Trigonal RaCd2As2 from first principles

The starting structure is a guess, made by putting other elements into another crystal's structure, with its cell estimated from like compounds, by learned potentials and a fit to DFT's volumes.

Structure relaxed by HSE06 in the program VASP. Relaxed separately: r2SCAN (VASP) and the machine-learned potential PET-MAD-S 1.6.

Computing times, on virtual CPUs of a shared Intel Xeon server
Method | k-points | One run
HSE06 (VASP) | 4×4×2 | 4.7 min on 2 CPUs
r2SCAN (VASP) | 7×7×3 | 96 s on 1 CPU
r2SCAN+rVV10 (VASP) | 7×7×3 | 4.3 min on 1 CPU
TM (VASP) | 7×7×3 | 82 s on 1 CPU
PET-MAD-S 1.6 | n/a | under 1 s on 1 CPU
One run is the wall time to compute the 5-atom cell from scratch, at fixed geometry with those k-points, plus any analysis of its bands, orbitals and charges, which differs between methods. Semilocal runs correct the energies, forces and stresses of HSE06 (VASP) for a coarse k-mesh, and a single run's time leaves them out.

Spin-orbit coupling is left out of the properties listed below, though the crystal holds Ra. The HSE06 k-mesh is coarse, which can put its gap about 0.05 eV off.

data_RaCd2As2
_symmetry_space_group_name_H-M 'P-3m1'
_symmetry_Int_Tables_number 164
_cell_length_a 4.578
_cell_length_b 4.578
_cell_length_c 7.925
_cell_angle_alpha 90
_cell_angle_beta 90
_cell_angle_gamma 120
loop_
_atom_site_label
_atom_site_fract_x
_atom_site_fract_y
_atom_site_fract_z
As1 0.6667 0.3333 0.2703
Cd1 0.3333 0.6667 0.3732
Ra1 0 0 0

Property | Method and value
Band gap (eV) | HSE06 gives 0.69, r2SCAN gives 0.46
Formation energy (eV/atom) | HSE06 gives −0.704, r2SCAN gives −0.739, PET-MAD-S 1.6 gives −0.691
Volume per atom (Å³) | HSE06 gives 28.77, r2SCAN gives 28.86, PET-MAD-S 1.6 gives 29.14
Bulk modulus (GPa) | PET-MAD-S 1.6 gives 45
Harmonic-mean electron mass (m_e) | r2SCAN gives 0.048
Harmonic-mean hole mass (m_e) | r2SCAN gives 0.11

In HSE06 the gap is direct; the valence edge is mainly As p; the conduction edge is mainly As s and Cd s. PBEsol in the program VASP disagrees on the band gap, giving 0.04 eV. TM typically makes a semiconductor's gap 1.0 eV too narrow. TM in the program VASP disagrees on the band gap, giving 0.19 eV.

At 0 K, PBEsol in the program VASP finds no imaginary vibration at the zone centre.